Nb2ReS6 (Cm)

Nb2ReS6 was built from Ta2ReS6 (Cm; itself a constructed crystal) by replacing Ta by Nb.

The geometry is from r2SCAN+D3(BJ) (500 eV cutoff) under symmetry constraints. Values from the hybrid HSE06+D3(BJ) and rVV10 follow a separate relaxation.

Computing times, on virtual CPUs of a shared AMD EPYC server
Method | k-points | One run
r2SCAN+D3(BJ) | 7×7×5 | 73 s on 1 CPU
rVV10 | 7×7×5 | 55 s on 1 CPU
r2SCAN+D3(BJ) (second run) | 7×7×5 | 60 s on 1 CPU
HSE06+D3(BJ) | 7×7×5 | 91 s on 4 CPUs
One run is the wall time to compute the 9-atom cell from scratch, at fixed geometry with those k-points, plus any analysis of its bands, orbitals and charges, which differs between methods.

The formation energy's elemental references include the S8 molecule. HSE06+D3(BJ): In tests on layered crystals, this functional made a layer's own lattice about 1% too small, and put the layers about 3% too close. HSE06+D3(BJ) tends to make a metal's bands too wide and its moments too large, so a GGA is often nearer to measurement. The density of states is a broadened average over interpolated bands, and can be 20% or more from the value at the Fermi level itself.

Property | Method and value
Formation energy (eV/atom) | r2SCAN+D3(BJ) gives −1.175, HSE06+D3(BJ) gives −1.189, rVV10 gives −1.060
Volume per atom (Å³) | r2SCAN+D3(BJ) gives 18.45, HSE06+D3(BJ) gives 17.13, rVV10 gives 19.10
Bulk modulus (GPa) | r2SCAN+D3(BJ) gives 57, rVV10 gives 55
Density of states at E_F (states/eV per atom) | r2SCAN+D3(BJ) gives 0.39, HSE06+D3(BJ) gives 0.31, rVV10 gives 0.44

It has no band gap in r2SCAN+D3(BJ), and the states at the Fermi level are mainly Nb d, S p and Re d. It has none in HSE06+D3(BJ) either.

At 0 K, rVV10 finds no imaginary vibration at the zone centre.

The crystal is monoclinic (Cm). Its primitive cell in POSCAR format:
Nb2ReS6
1.0
2.8161 -4.8771 0.0025
2.8161 4.8771 0.0025
-1.8611 0 6.0425
S Nb Re
6 2 1
Direct
0.2601 0.2601 0.2555
0.0921 0.0921 0.7439
0.5843 0.9084 0.2557
0.9084 0.5843 0.2557
0.4156 0.7394 0.7441
0.7394 0.4156 0.7441
0.8334 0.1668 0
0.1668 0.8334 0
0.5 0.5 0.0001